Relaxed structures: P42/mnm TiO2(100) on C2/m Ga4GeO8(001)

4 cells of TiO2(100) on 3 of Ga4GeO8(001), with [001] along [010]; the film is strained by +5.0% and −3.5% in the plane and −0.6% along its normal. The learned potential PET-MAD placed the film on the substrate, for up to three pairs of terminations. DFT then relaxed up to 6 Å on each side of the interface, with the rest of the substrate held and the rest of the film rigid, and the same atoms of each slab alone.

The interface (36 Ga, 9 Ge, 136 O and 32 Ti atoms), relaxed in r2SCAN+rVV10:
213
Lattice="3.0071 0 0 -1.5036 18.2744 0 0 0 56" pbc="T T F"
O 1.506 1.301 7.542
O 0.003 7.392 7.542
O 1.506 13.484 7.542
O 1.504 4.704 8.247
O 0.001 10.795 8.247
O 1.504 16.887 8.247
Ga 0.001 5.843 8.454
Ga 1.505 11.935 8.454
Ga 0.001 18.026 8.454
Ga 1.504 2.783 8.567
Ga 0.001 8.874 8.567
Ga 1.504 14.966 8.567
O 0 2.647 9.628
O 1.504 8.739 9.628
O 0 14.83 9.628
O 1.503 0.387 10.3
O -0.001 6.479 10.3
O 1.503 12.57 10.3
Ge 0 1.395 11.048
Ge 1.503 7.487 11.048
Ge 0 13.578 11.048
O 1.503 2.438 11.656
O 0 8.529 11.656
O 1.503 14.621 11.656
O 0 0.586 12.709
O 1.504 6.678 12.709
O 0 12.769 12.709
Ga 1.504 3.35 13.215
Ga 0 9.441 13.215
Ga 1.504 15.533 13.215
O 0 4.364 13.394
O 1.504 10.455 13.394
O 0 16.547 13.394
Ga 1.504 0.167 13.826
Ga 0 6.259 13.826
Ga 1.504 12.35 13.826
O 1.504 2.085 14.6
O 0 8.177 14.6
O 1.504 14.268 14.6
O 1.504 6.044 15.184
O 0 12.135 15.184
O 1.504 18.227 15.184
Ga 0 1.87 15.958
Ga 1.504 7.962 15.958
Ga 0 14.053 15.958
O 0 3.765 16.39
O 1.504 9.857 16.39
O 0 15.948 16.39
Ga 1.504 4.779 16.569
Ga 0 10.871 16.569
Ga 1.504 16.962 16.569
O 1.504 1.452 17.075
O 0 7.543 17.075
O 1.504 13.635 17.075
O 1.504 5.65 18.195
O 0 11.741 18.195
O 1.504 17.833 18.195
Ge 1.504 0.679 18.736
Ge 0 6.771 18.736
Ge 1.504 12.862 18.736
O 0 1.8 19.277
O 1.504 7.891 19.277
O 0 13.983 19.277
O 0 5.998 20.396
O 1.504 12.09 20.396
O 0 18.181 20.396
Ga 0 2.67 20.903
Ga 1.504 8.762 20.903
Ga 0 14.853 20.903
O 1.504 3.685 21.081
O 0 9.776 21.081
O 1.504 15.867 21.081
Ga 1.504 5.58 21.514
Ga 0 11.671 21.514
Ga 1.504 17.763 21.514
O 0 1.406 22.288
O 1.504 7.498 22.288
O 0 13.589 22.288
O 0 5.364 22.871
O 1.504 11.456 22.871
O 0 17.547 22.871
Ga 1.504 1.191 23.646
Ga 0 7.283 23.646
Ga 1.504 13.374 23.646
O 1.504 3.086 24.078
O 0 9.178 24.078
O 1.504 15.269 24.078
Ga 0 4.1 24.256
Ga 1.504 10.192 24.256
Ga 0 16.283 24.256
O 1.49 6.8 24.736
O 0.005 12.949 24.728
O 0.012 0.896 24.833
O 1.516 11.049 25.843
O 0.019 17.273 25.849
O -0.033 4.886 25.907
Ge 1.459 6.015 26.382
Ge 0.019 12.167 26.374
Ge 0.029 0.096 26.495
O -0.049 7.083 26.902
O 1.526 13.215 26.904
O 1.579 1.165 27.266
O 1.488 9.262 27.985
O 1.447 5.305 28.111
O 0.03 11.388 28.051
O 1.539 17.445 28.067
Ga -0.019 8.328 28.251
O 0.025 14.959 28.44
Ga 1.53 13.954 28.602
Ga 1.557 10.895 29.032
Ga 0.028 16.746 29.04
Ga 1.678 1.726 29.113
Ga -0.056 5.623 29.2
O 0.185 2.674 29.624
O 0.344 7.351 29.778
O 1.392 12.579 29.854
O 1.531 16.41 30.266
O 1.577 0.312 30.402
O 1.973 9.688 30.511
O 1.927 4.866 30.573
O -0.175 14.305 31.116
Ti 0.235 3.912 31.547
Ti 0.74 8.627 31.452
Ti 1.422 17.692 31.533
Ti 1.4 13.374 31.592
O 1.799 2.996 32.239
O 2.072 7.62 32.213
O -0.448 12.143 32.451
O -0.021 16.931 32.479
O 0.418 5.27 32.849
O 0.157 0.901 32.929
O 0.772 9.831 32.918
O 1.327 14.597 33.185
Ti 1.587 1.69 33.841
Ti 2.122 6.3 33.788
Ti -0.462 10.917 33.8
Ti -0.192 15.489 33.873
O 0.553 7.179 34.583
O 0.253 2.732 34.673
O 0.975 11.743 34.733
O 1.405 16.448 34.779
O 1.548 0.418 35.228
O 1.912 4.973 35.202
O -0.748 9.434 35.226
O -0.315 14.103 35.28
Ti 0.377 4.049 36.115
Ti 0.753 8.618 36.115
Ti 1.129 13.186 36.115
Ti 1.504 17.755 36.115
O 1.835 3.171 37.022
O 2.211 7.74 37.022
O -0.421 12.309 37.022
O -0.045 16.877 37.022
O 0.144 0.889 37.486
O 0.52 5.458 37.486
O 0.896 10.027 37.486
O 1.272 14.595 37.486
Ti 1.692 1.764 38.394
Ti 2.068 6.333 38.394
Ti -0.563 10.902 38.394
Ti -0.187 15.47 38.394
O 0.236 2.639 39.303
O 0.611 7.208 39.303
O 0.987 11.777 39.303
O 1.363 16.345 39.303
O 1.55 0.353 39.766
O 1.926 4.922 39.766
O -0.706 9.49 39.766
O -0.33 14.059 39.766
Ti 0.377 4.049 40.675
Ti 0.753 8.618 40.675
Ti 1.129 13.186 40.675
Ti 1.504 17.755 40.675
O 1.835 3.171 41.582
O 2.211 7.74 41.582
O -0.421 12.309 41.582
O -0.045 16.877 41.582
O 0.144 0.889 42.046
O 0.52 5.458 42.046
O 0.896 10.027 42.046
O 1.272 14.595 42.046
Ti 1.692 1.764 42.955
Ti 2.068 6.333 42.955
Ti -0.563 10.902 42.955
Ti -0.187 15.47 42.955
O 0.219 2.6 43.855
O 0.595 7.168 43.855
O 0.971 11.737 43.855
O 1.347 16.305 43.855
O 1.549 0.323 44.364
O 1.925 4.892 44.364
O -0.706 9.46 44.364
O -0.33 14.029 44.364
Ti 0.433 4.083 45.246
Ti 0.809 8.652 45.246
Ti 1.185 13.221 45.246
Ti -1.446 17.789 45.246
O 1.844 3.041 46.12
O 2.22 7.61 46.12
O -0.411 12.178 46.12
O -0.035 16.747 46.12
O 0.077 0.633 46.71
O 0.453 5.202 46.71
O 0.829 9.77 46.71
O 1.204 14.339 46.71
Ti 1.773 1.862 47.502
Ti 2.149 6.43 47.502
Ti -0.482 10.999 47.502
Ti -0.106 15.568 47.502
O 0.22 2.353 48.454
O 0.596 6.921 48.454
O 0.972 11.49 48.454
O 1.347 16.058 48.454

The strained slab of P42/mnm TiO2(100) alone (64 O and 32 Ti atoms), relaxed in r2SCAN+rVV10:
96
Lattice="3.0071 0 0 -1.5036 18.2744 0 0 0 32" pbc="T T F"
O 1.539 0.066 7.086
O 1.916 4.636 7.087
O -0.716 9.203 7.087
O -0.34 13.773 7.087
Ti 0.456 4.141 8.036
Ti 0.832 8.709 8.036
Ti 1.208 13.278 8.036
Ti -1.424 17.846 8.035
O 1.779 2.926 8.835
O 2.155 7.495 8.835
O -0.477 12.064 8.835
O -0.101 16.632 8.835
O 0.157 0.753 9.421
O 0.533 5.322 9.422
O 0.909 9.89 9.422
O 1.285 14.459 9.422
Ti 1.752 1.791 10.291
Ti 2.128 6.36 10.291
Ti -0.503 10.929 10.291
Ti -0.128 15.497 10.291
O 0.238 2.612 11.174
O 0.614 7.181 11.174
O 0.99 11.75 11.174
O 1.366 16.318 11.174
O 1.539 0.323 11.684
O 1.915 4.891 11.684
O -0.716 9.46 11.683
O -0.341 14.028 11.684
Ti 0.38 4.045 12.581
Ti 0.756 8.614 12.581
Ti 1.132 13.182 12.581
Ti 1.508 17.751 12.581
O 1.838 3.167 13.487
O 2.214 7.736 13.487
O -0.417 12.305 13.487
O -0.041 16.873 13.487
O 0.148 0.886 13.952
O 0.524 5.454 13.952
O 0.899 10.023 13.952
O 1.275 14.591 13.952
Ti 1.695 1.761 14.86
Ti 2.071 6.329 14.86
Ti -0.56 10.898 14.86
Ti -0.184 15.466 14.86
O 0.239 2.636 15.769
O 0.615 7.204 15.769
O 0.991 11.773 15.769
O 1.367 16.341 15.769
O 1.553 0.349 16.232
O 1.929 4.918 16.232
O -0.702 9.486 16.232
O -0.326 14.055 16.232
Ti 0.38 4.045 17.141
Ti 0.756 8.614 17.141
Ti 1.132 13.182 17.141
Ti 1.508 17.751 17.141
O 1.838 3.167 18.048
O 2.214 7.736 18.048
O -0.417 12.305 18.048
O -0.041 16.873 18.048
O 0.148 0.886 18.512
O 0.524 5.454 18.512
O 0.899 10.023 18.512
O 1.275 14.591 18.512
Ti 1.695 1.761 19.42
Ti 2.071 6.329 19.42
Ti -0.56 10.898 19.42
Ti -0.184 15.466 19.42
O 0.222 2.596 20.321
O 0.598 7.164 20.321
O 0.974 11.733 20.321
O 1.35 16.302 20.321
O 1.553 0.319 20.829
O 1.929 4.888 20.829
O -0.703 9.456 20.829
O -0.327 14.025 20.829
Ti 0.437 4.08 21.712
Ti 0.813 8.648 21.712
Ti 1.189 13.217 21.712
Ti -1.443 17.785 21.712
O 1.848 3.037 22.586
O 2.224 7.606 22.586
O -0.408 12.175 22.586
O -0.032 16.743 22.586
O 0.08 0.629 23.176
O 0.456 5.198 23.176
O 0.832 9.767 23.176
O 1.208 14.335 23.176
Ti 1.776 1.858 23.967
Ti 2.152 6.426 23.967
Ti -0.479 10.995 23.967
Ti -0.103 15.564 23.967
O 0.223 2.349 24.92
O 0.599 6.917 24.92
O 0.975 11.486 24.92
O 1.351 16.054 24.92
